Relaxed structures from a DFT study of OSiO adsorbed on Si-terminated IrSi(011) (axes b < a < c)

They can include metastable forms and reference structures, such as a clean host or a free molecule. Learned potentials proposed many of the starting structures, and made any amorphous part.

A slab (Ir48O2Si49), relaxed in rev-vdW-DF2 with the first 48 atoms held:
99
Lattice="13.176 0 0 -5.5698 11.9409 0 0 0 22.5" pbc="T T F"
Si 6.923 2.416 6
Si -0.296 2.818 6
Si 2.237 5.401 6
Si 8.194 5.803 6
Si -2.449 8.386 6
Si 3.507 8.788 6
Si 6.04 11.371 6
Si -1.179 11.774 6
Ir 0.398 0.6 6.788
Ir 4.62 2.107 6.788
Ir 8.888 3.585 6.788
Ir -0.066 5.092 6.788
Ir 4.201 6.571 6.788
Ir 8.423 8.078 6.788
Ir -0.485 9.556 6.788
Ir 3.737 11.063 6.788
Ir 6.696 0.194 7.05
Ir 10.963 1.672 7.05
Ir 2.009 3.179 7.05
Ir 6.277 4.657 7.05
Ir -2.677 6.164 7.05
Ir 1.59 7.643 7.05
Ir 5.812 9.15 7.05
Ir -3.096 10.628 7.05
Si 2.703 0.961 7.837
Si 8.66 1.364 7.837
Si 11.193 3.947 7.837
Si 3.973 4.349 7.837
Si 6.506 6.932 7.837
Si -0.713 7.334 7.837
Si 1.82 9.917 7.837
Si 7.777 10.319 7.837
Si 12.434 0.724 8.916
Si 5.215 1.126 8.916
Si 7.747 3.709 8.916
Si 0.528 4.111 8.916
Si 3.061 6.694 8.916
Si 9.018 7.096 8.916
Si -1.625 9.68 8.916
Si 4.331 10.082 8.916
Ir 10.131 0.415 9.704
Ir 1.222 1.894 9.704
Ir 5.444 3.401 9.704
Ir 9.712 4.879 9.704
Ir 0.758 6.386 9.704
Ir 5.025 7.864 9.704
Ir -3.929 9.371 9.704
Ir 0.339 10.849 9.704
Ir 7.522 1.505 9.906
Ir -1.369 2.98 9.914
Ir 2.841 4.496 9.938
Ir 7.119 5.96 9.91
Ir -1.849 7.474 9.912
Ir 2.428 8.946 9.914
Ir 6.643 10.461 9.916
Ir -2.263 11.926 9.906
Si 3.517 2.276 10.715
Si 9.502 2.655 10.734
Si -1.179 5.261 10.74
Si 4.856 5.623 10.735
Si 2.63 11.227 10.739
Si -4.548 11.606 10.744
Si 7.316 8.243 10.752
Si 0.137 8.617 10.75
Si 0.137 2.105 11.902
Si 6.121 2.521 11.898
Si 8.605 5.133 11.886
Si 1.44 5.515 11.857
Si 3.922 8.123 11.888
Si -3.231 8.458 11.887
Si -0.775 11.092 11.877
Si 5.254 11.442 11.883
Ir 6.845 0.297 12.563
Ir 10.985 1.847 12.562
Ir 2.13 3.299 12.603
Ir 6.305 4.832 12.62
Ir -2.515 6.255 12.599
Ir 1.621 7.826 12.613
Ir 5.969 9.237 12.606
Ir -3.082 10.797 12.578
Ir 4.181 1.347 12.719
Ir 3.692 5.849 12.738
Ir 8.377 2.883 12.8
Ir -0.488 4.333 12.796
Ir 8.006 7.315 12.808
Ir -0.988 8.856 12.811
Ir 3.313 10.31 12.809
Ir 7.495 11.826 12.784
Si 9.102 0.651 13.405
Si 10.358 4.035 13.408
Si -0.267 6.617 13.421
Si 5.653 7.012 13.42
Si 8.225 9.591 13.426
Si 0.982 10.028 13.413
Si 1.879 0.958 13.604
Si 4.48 3.629 13.6
Si 2.372 3.072 14.884
O 1.954 1.507 15.236
O 3.929 3.528 15.242

A slab (Ir48O2Si49), relaxed in rev-vdW-DF2 with the first 48 atoms held:
99
Lattice="13.176 0 0 -5.5698 11.9409 0 0 0 22.5" pbc="T T F"
Si 6.923 2.416 6
Si -0.296 2.818 6
Si 2.237 5.401 6
Si 8.194 5.803 6
Si -2.449 8.386 6
Si 3.507 8.788 6
Si 6.04 11.371 6
Si -1.179 11.774 6
Ir 0.398 0.6 6.788
Ir 4.62 2.107 6.788
Ir 8.888 3.585 6.788
Ir -0.066 5.092 6.788
Ir 4.201 6.571 6.788
Ir 8.423 8.078 6.788
Ir -0.485 9.556 6.788
Ir 3.737 11.063 6.788
Ir 6.696 0.194 7.05
Ir 10.963 1.672 7.05
Ir 2.009 3.179 7.05
Ir 6.277 4.657 7.05
Ir -2.677 6.164 7.05
Ir 1.59 7.643 7.05
Ir 5.812 9.15 7.05
Ir -3.096 10.628 7.05
Si 2.703 0.961 7.837
Si 8.66 1.364 7.837
Si 11.193 3.947 7.837
Si 3.973 4.349 7.837
Si 6.506 6.932 7.837
Si -0.713 7.334 7.837
Si 1.82 9.917 7.837
Si 7.777 10.319 7.837
Si 12.434 0.724 8.916
Si 5.215 1.126 8.916
Si 7.747 3.709 8.916
Si 0.528 4.111 8.916
Si 3.061 6.694 8.916
Si 9.018 7.096 8.916
Si -1.625 9.68 8.916
Si 4.331 10.082 8.916
Ir 10.131 0.415 9.704
Ir 1.222 1.894 9.704
Ir 5.444 3.401 9.704
Ir 9.712 4.879 9.704
Ir 0.758 6.386 9.704
Ir 5.025 7.864 9.704
Ir -3.929 9.371 9.704
Ir 0.339 10.849 9.704
Ir 7.524 1.503 9.907
Ir -1.378 2.979 9.912
Ir 2.833 4.489 9.908
Ir 7.114 5.959 9.909
Ir -1.843 7.489 9.944
Ir 2.442 8.945 9.877
Ir 6.638 10.459 9.909
Ir -2.256 11.93 9.902
Si 3.515 2.267 10.73
Si 9.505 2.647 10.747
Si 4.82 5.632 10.726
Si 7.3 8.24 10.736
Si 0.164 8.625 10.676
Si 2.621 11.225 10.74
Si -4.56 11.614 10.733
Si -1.173 5.25 10.767
Si 0.09 2.143 11.887
Si 6.138 2.473 11.882
Si 8.591 5.103 11.889
Si 1.406 5.475 11.913
Si 3.904 8.095 11.866
Si -3.301 8.418 11.861
Si -0.749 11.042 11.922
Si 5.247 11.452 11.888
Ir 1.578 7.821 12.454
Ir -3.104 10.784 12.536
Ir 6.845 0.251 12.573
Ir 10.969 1.845 12.6
Ir 2.158 3.255 12.566
Ir 6.276 4.82 12.576
Ir -2.54 6.211 12.573
Ir 5.949 9.23 12.584
Ir -1.085 8.765 12.713
Ir 4.194 1.313 12.781
Ir 8.362 2.863 12.8
Ir -0.485 4.34 12.834
Ir 3.664 5.851 12.767
Ir 7.976 7.298 12.797
Ir 3.304 10.268 12.781
Ir 7.482 11.831 12.798
Si 9.078 0.614 13.418
Si 1.861 1.041 13.392
Si 4.403 3.606 13.397
Si 10.338 4.029 13.437
Si 5.635 7.01 13.408
Si 8.194 9.59 13.406
Si -0.269 6.601 13.626
Si 1.028 9.952 13.583
Si -0.712 8.715 15.072
O -0.245 7.099 15.247
O 0.623 9.736 15.209

A slab (Ir48O2Si49), relaxed in rev-vdW-DF2 with the first 48 atoms held:
99
Lattice="13.176 0 0 -5.5698 11.9409 0 0 0 22.5" pbc="T T F"
Si 6.923 2.416 6
Si -0.296 2.818 6
Si 2.237 5.401 6
Si 8.194 5.803 6
Si -2.449 8.386 6
Si 3.507 8.788 6
Si 6.04 11.371 6
Si -1.179 11.774 6
Ir 0.398 0.6 6.788
Ir 4.62 2.107 6.788
Ir 8.888 3.585 6.788
Ir -0.066 5.092 6.788
Ir 4.201 6.571 6.788
Ir 8.423 8.078 6.788
Ir -0.485 9.556 6.788
Ir 3.737 11.063 6.788
Ir 6.696 0.194 7.05
Ir 10.963 1.672 7.05
Ir 2.009 3.179 7.05
Ir 6.277 4.657 7.05
Ir -2.677 6.164 7.05
Ir 1.59 7.643 7.05
Ir 5.812 9.15 7.05
Ir -3.096 10.628 7.05
Si 2.703 0.961 7.837
Si 8.66 1.364 7.837
Si 11.193 3.947 7.837
Si 3.973 4.349 7.837
Si 6.506 6.932 7.837
Si -0.713 7.334 7.837
Si 1.82 9.917 7.837
Si 7.777 10.319 7.837
Si 12.434 0.724 8.916
Si 5.215 1.126 8.916
Si 7.747 3.709 8.916
Si 0.528 4.111 8.916
Si 3.061 6.694 8.916
Si 9.018 7.096 8.916
Si -1.625 9.68 8.916
Si 4.331 10.082 8.916
Ir 10.131 0.415 9.704
Ir 1.222 1.894 9.704
Ir 5.444 3.401 9.704
Ir 9.712 4.879 9.704
Ir 0.758 6.386 9.704
Ir 5.025 7.864 9.704
Ir -3.929 9.371 9.704
Ir 0.339 10.849 9.704
Ir 2.837 4.501 9.846
Ir 7.523 1.514 9.91
Ir -1.386 2.982 9.924
Ir 7.117 5.96 9.929
Ir -1.848 7.464 9.923
Ir 2.429 8.954 9.914
Ir 6.634 10.455 9.915
Ir -2.263 11.909 9.902
Si 3.569 2.247 10.657
Si 4.842 5.608 10.738
Si 0.127 8.625 10.748
Si 2.62 11.242 10.74
Si -4.549 11.602 10.734
Si 9.489 2.66 10.76
Si -1.159 5.223 10.815
Si 7.313 8.244 10.753
Si 1.398 5.526 11.844
Si 0.035 2.124 11.858
Si 8.585 5.124 11.917
Si 3.919 8.147 11.87
Si -3.229 8.45 11.888
Si -0.797 11.11 11.889
Si 5.238 11.449 11.88
Si 6.065 2.544 11.959
Ir 2.07 3.258 12.245
Ir 6.819 0.319 12.569
Ir 10.966 1.875 12.6
Ir -2.451 6.219 12.593
Ir 1.612 7.859 12.585
Ir 5.961 9.231 12.617
Ir -3.108 10.806 12.592
Ir 6.232 4.823 12.683
Ir 3.642 5.883 12.708
Ir 7.47 11.829 12.745
Ir 4.114 1.363 12.752
Ir 8.359 2.903 12.827
Ir 8.01 7.308 12.799
Ir -1.004 8.864 12.816
Ir 3.299 10.329 12.809
Ir -0.358 4.396 13.244
Si 9.073 0.662 13.426
Si 5.63 7.014 13.423
Si 8.216 9.596 13.424
Si 0.965 10.05 13.419
Si 10.402 4.03 13.475
Si -0.233 6.692 13.524
Si 1.825 1.048 13.569
Si 4.135 3.659 13.656
Si 1.604 3.428 14.552
O 1.495 1.816 15.037
O 3.156 3.924 15.064

A slab (Ir48O2Si49), relaxed in rev-vdW-DF2 with the first 48 atoms held:
99
Lattice="13.176 0 0 -5.5698 11.9409 0 0 0 22.5" pbc="T T F"
Si 6.923 2.416 6
Si -0.296 2.818 6
Si 2.237 5.401 6
Si 8.194 5.803 6
Si -2.449 8.386 6
Si 3.507 8.788 6
Si 6.04 11.371 6
Si -1.179 11.774 6
Ir 0.398 0.6 6.788
Ir 4.62 2.107 6.788
Ir 8.888 3.585 6.788
Ir -0.066 5.092 6.788
Ir 4.201 6.571 6.788
Ir 8.423 8.078 6.788
Ir -0.485 9.556 6.788
Ir 3.737 11.063 6.788
Ir 6.696 0.194 7.05
Ir 10.963 1.672 7.05
Ir 2.009 3.179 7.05
Ir 6.277 4.657 7.05
Ir -2.677 6.164 7.05
Ir 1.59 7.643 7.05
Ir 5.812 9.15 7.05
Ir -3.096 10.628 7.05
Si 2.703 0.961 7.837
Si 8.66 1.364 7.837
Si 11.193 3.947 7.837
Si 3.973 4.349 7.837
Si 6.506 6.932 7.837
Si -0.713 7.334 7.837
Si 1.82 9.917 7.837
Si 7.777 10.319 7.837
Si 12.434 0.724 8.916
Si 5.215 1.126 8.916
Si 7.747 3.709 8.916
Si 0.528 4.111 8.916
Si 3.061 6.694 8.916
Si 9.018 7.096 8.916
Si -1.625 9.68 8.916
Si 4.331 10.082 8.916
Ir 10.131 0.415 9.704
Ir 1.222 1.894 9.704
Ir 5.444 3.401 9.704
Ir 9.712 4.879 9.704
Ir 0.758 6.386 9.704
Ir 5.025 7.864 9.704
Ir -3.929 9.371 9.704
Ir 0.339 10.849 9.704
Ir 7.523 1.508 9.917
Ir -1.379 2.979 9.913
Ir 2.844 4.488 9.929
Ir 7.134 5.969 9.917
Ir -1.851 7.476 9.922
Ir 2.426 8.943 9.895
Ir 6.643 10.461 9.923
Ir -2.255 11.934 9.916
Si 9.495 2.664 10.749
Si -1.22 5.285 10.747
Si 4.872 5.607 10.674
Si 2.621 11.228 10.746
Si -4.543 11.603 10.742
Si 3.548 2.26 10.752
Si 7.324 8.249 10.764
Si 0.117 8.63 10.776
Si 1.388 5.526 11.778
Si 0.082 2.124 11.861
Si 6.101 2.534 11.918
Si 8.628 5.173 11.909
Si 3.933 8.166 11.872
Si -3.182 8.452 11.918
Si -0.776 11.081 11.919
Si 5.256 11.466 11.89
Ir 1.644 7.858 12.544
Ir 6.819 0.309 12.595
Ir 10.958 1.861 12.591
Ir 2.076 3.309 12.583
Ir 6.248 4.851 12.595
Ir 5.971 9.259 12.624
Ir -3.065 10.805 12.59
Ir -0.511 4.32 12.73
Ir 3.655 5.89 12.707
Ir -2.476 6.26 12.696
Ir 8.353 2.92 12.803
Ir 8.009 7.339 12.827
Ir 3.31 10.336 12.822
Ir 7.5 11.839 12.799
Ir 4.188 1.418 12.86
Ir -0.944 8.8 12.887
Si 9.079 0.675 13.407
Si 1.86 1.073 13.406
Si 10.354 4.049 13.443
Si 5.636 7.032 13.415
Si 8.237 9.606 13.428
Si 0.992 10.019 13.44
Si 4.382 3.688 13.713
Si -0.034 6.486 13.691
Si 2.205 4.83 14.39
O 0.998 5.794 14.994
O 3.53 4.197 15.196
